Relaxed surfaces of GaAuCd6Mg24S32 (P-43m)

Miller indices refer to the conventional cell with roughly a = 11.4 Å. A slab's termination, or an adsorbate's site, needn't be the most stable one. Unless it was free, the lattice is the bulk crystal's, which may come from another functional.

A (110) slab (2 Au, 12 Cd, 2 Ga, 48 Mg and 64 S atoms), relaxed in r2SCAN with the first 64 atoms held:
128
Lattice="11.3894 0 0 0 16.1071 0 0 0 28.6096" pbc="T T F"
Ga 0 0 11.263
Cd 5.695 0 11.263
S 10.054 1.888 11.263
S 4.241 2.067 11.263
Mg 0.038 4.021 11.263
Mg 5.688 4.073 11.263
S 4.229 5.981 11.263
S 9.941 5.95 11.263
Cd 0 8.054 11.263
Au 5.695 8.054 11.263
S 4.229 10.126 11.263
S 9.941 10.157 11.263
Mg 5.688 12.034 11.263
Mg 0.038 12.086 11.263
S 4.241 14.04 11.263
S 10.054 14.219 11.263
S 1.335 0 13.151
Mg 2.843 2.037 13.247
S 1.462 4.033 13.228
S 7.182 4 13.214
Mg 2.88 6.058 13.248
Mg 2.88 10.049 13.248
S 1.462 12.074 13.228
S 7.182 12.107 13.214
Mg 2.843 14.07 13.247
S 7.148 0 13.33
Mg 8.546 1.984 13.3
Mg 8.509 6.068 13.258
S 7.16 8.054 13.335
Mg 8.509 10.039 13.258
Mg 8.546 14.123 13.3
S 1.449 8.054 13.366
Mg 5.702 8.054 15.244
Mg 5.702 0 15.336
Mg 11.352 0 15.284
S 4.208 1.951 15.263
S 9.928 1.965 15.296
Cd 0 4.027 15.29
Cd 5.695 4.027 15.29
S 4.208 6.103 15.317
S 9.928 6.088 15.284
Mg 11.352 8.054 15.295
S 4.208 10.004 15.317
S 9.928 10.019 15.284
Cd 0 12.08 15.29
Cd 5.695 12.08 15.29
S 9.928 14.142 15.296
S 4.208 14.156 15.263
S 1.449 0 17.213
S 7.16 0 17.244
S 7.148 8.054 17.249
Mg 2.88 1.995 17.331
Mg 8.509 1.985 17.321
Mg 2.843 6.016 17.333
Mg 8.546 6.07 17.279
Mg 8.546 10.037 17.279
Mg 2.843 10.091 17.333
Mg 2.88 14.112 17.331
Mg 8.509 14.122 17.321
S 1.462 4.021 17.351
S 7.182 4.054 17.366
S 1.335 8.054 17.428
S 1.462 12.086 17.351
S 7.182 12.053 17.366
S 9.904 1.95 7.121
S 9.834 6.095 7.101
S 9.834 10.012 7.101
S 9.904 14.157 7.121
S 4.106 1.939 7.191
S 4.172 6.113 7.186
S 4.172 9.994 7.186
S 4.106 14.168 7.191
Mg 5.376 0 7.602
Mg 11.111 0 7.584
Cd 11.056 4.064 7.578
Mg 11.066 8.054 7.568
Cd 11.056 12.043 7.578
Cd 5.32 4.031 7.673
Cd 5.32 12.076 7.673
Mg 5.398 8.054 7.813
Mg 8.589 1.989 9.143
Mg 8.589 14.119 9.143
S 7.183 0 9.189
Mg 2.853 2.039 9.244
Mg 8.562 6.043 9.183
Mg 2.882 6.057 9.236
S 1.452 8.054 9.187
Mg 2.882 10.05 9.236
Mg 8.562 10.064 9.183
Mg 2.853 14.068 9.244
S 1.47 4.027 9.3
S 7.213 3.981 9.326
S 7.264 8.054 9.255
S 1.47 12.08 9.3
S 7.213 12.126 9.326
S 1.365 0 9.406
S 4.317 1.998 19.271
S 9.937 2.067 19.313
S 4.257 6.015 19.327
S 10.073 6.144 19.283
Ga 11.382 8.054 19.316
S 10.073 9.964 19.283
S 4.257 10.092 19.327
S 9.937 14.04 19.313
S 4.317 14.109 19.271
Cd 0.062 0 19.413
Mg 0.043 3.983 19.378
Mg 5.677 3.971 19.372
Cd 5.778 8.054 19.427
Mg 0.043 12.124 19.378
Mg 5.677 12.136 19.372
Au 6.569 0 19.556
Mg 8.127 1.931 20.947
Mg 2.622 1.999 20.929
Mg 2.472 5.975 20.907
Mg 2.472 10.132 20.907
Mg 2.622 14.108 20.929
Mg 8.127 14.176 20.947
Mg 8.284 6.036 20.984
Mg 8.284 10.071 20.984
S 1.239 8.054 21.207
S 7.111 4.049 21.332
S 7.111 12.058 21.332
S 1.349 3.99 21.405
S 1.349 12.117 21.405
S 1.464 0 21.486
S 7.197 8.054 21.516
S 7.077 0 21.868

A (110) slab (2 Au, 12 Cd, 2 Ga, 48 Mg and 64 S atoms), relaxed in r2SCAN with the first 64 atoms held:
128
Lattice="11.3894 0 0 0 16.1071 0 0 0 28.599" pbc="T T F"
S 1.449 0 11.252
S 7.16 0 11.283
Mg 8.546 6.07 11.318
S 7.148 8.054 11.288
Mg 8.546 10.037 11.318
Mg 2.88 1.995 11.37
Mg 8.509 1.985 11.36
S 1.462 4.021 11.39
S 7.182 4.054 11.405
Mg 2.843 6.016 11.372
Mg 2.843 10.091 11.372
S 1.462 12.086 11.39
S 7.182 12.053 11.405
Mg 2.88 14.112 11.37
Mg 8.509 14.122 11.36
S 1.335 8.054 11.467
Cd 0 0 13.355
Au 5.695 0 13.355
S 4.229 2.072 13.355
S 9.941 2.103 13.355
Mg 0.038 4.033 13.355
Mg 5.688 3.981 13.355
S 4.241 5.986 13.355
S 10.054 6.165 13.355
Ga 0 8.054 13.355
Cd 5.695 8.054 13.355
S 10.054 9.942 13.355
S 4.241 10.121 13.355
Mg 0.038 12.075 13.355
Mg 5.688 12.126 13.355
S 4.229 14.035 13.355
S 9.941 14.004 13.355
S 1.335 8.054 15.244
Mg 2.88 1.995 15.341
S 1.462 4.021 15.321
S 7.182 4.054 15.306
Mg 2.843 6.016 15.339
Mg 2.843 10.091 15.339
S 1.462 12.086 15.321
S 7.182 12.053 15.306
Mg 2.88 14.112 15.341
S 7.16 0 15.428
Mg 8.509 1.985 15.351
Mg 8.546 6.07 15.393
S 7.148 8.054 15.423
Mg 8.546 10.037 15.393
Mg 8.509 14.122 15.351
S 1.449 0 15.459
Mg 5.702 0 17.336
Mg 11.352 0 17.388
S 4.208 1.951 17.409
S 9.928 1.965 17.376
Cd 0 4.027 17.382
Cd 5.695 4.027 17.382
S 4.208 6.103 17.355
S 9.928 6.088 17.388
Mg 5.702 8.054 17.428
Mg 11.352 8.054 17.377
S 4.208 10.004 17.355
S 9.928 10.019 17.388
Cd 0 12.08 17.382
Cd 5.695 12.08 17.382
S 9.928 14.142 17.376
S 4.208 14.156 17.409
S 1.449 4.018 7.113
S 7.117 4.03 7.139
S 1.449 12.089 7.113
S 7.117 12.077 7.139
S 1.335 0 7.23
S 6.995 0 7.227
S 1.356 8.054 7.339
S 7.036 8.054 7.253
Mg 2.542 1.984 7.648
Mg 8.22 6.049 7.65
Mg 8.22 10.058 7.65
Mg 2.542 14.123 7.648
Mg 8.193 1.983 7.662
Mg 2.534 6.033 7.665
Mg 2.534 10.074 7.665
Mg 8.193 14.124 7.662
Cd 0.065 3.991 9.22
Cd 0.065 12.116 9.22
Mg 5.724 0 9.312
Mg 11.38 0 9.251
S 4.253 1.977 9.333
S 9.928 1.974 9.332
Cd 5.749 4.025 9.258
S 9.952 6.07 9.33
Mg 5.699 8.054 9.267
Mg 11.356 8.054 9.301
S 9.952 10.037 9.33
Cd 5.749 12.082 9.258
S 4.253 14.13 9.333
S 9.928 14.133 9.332
S 4.231 6.098 9.368
S 4.231 10.009 9.368
S 7.161 0 19.349
S 1.425 8.054 19.283
S 1.426 0 19.442
Mg 8.527 2 19.377
S 1.521 4.054 19.396
S 7.086 8.054 19.392
S 1.521 12.053 19.396
Mg 8.527 14.107 19.377
Mg 2.913 2.083 19.492
S 7.196 4.02 19.473
Mg 2.932 6.122 19.507
Mg 8.494 6.137 19.467
Mg 2.932 9.985 19.507
Mg 8.494 9.97 19.467
S 7.196 12.087 19.473
Mg 2.913 14.024 19.492
Ga 11.067 0 20.825
Cd 5.331 0 21.047
Mg 11.191 4.04 21.019
Cd 11.009 8.054 21.041
Mg 11.191 12.067 21.019
Mg 5.427 4.059 21.104
Mg 5.427 12.048 21.104
S 10.061 1.872 21.379
S 10.061 14.235 21.379
S 4.18 2.079 21.538
S 9.874 5.92 21.493
Au 4.287 8.054 21.495
S 9.874 10.187 21.493
S 4.18 14.028 21.538
S 3.961 5.785 21.649
S 3.961 10.322 21.649
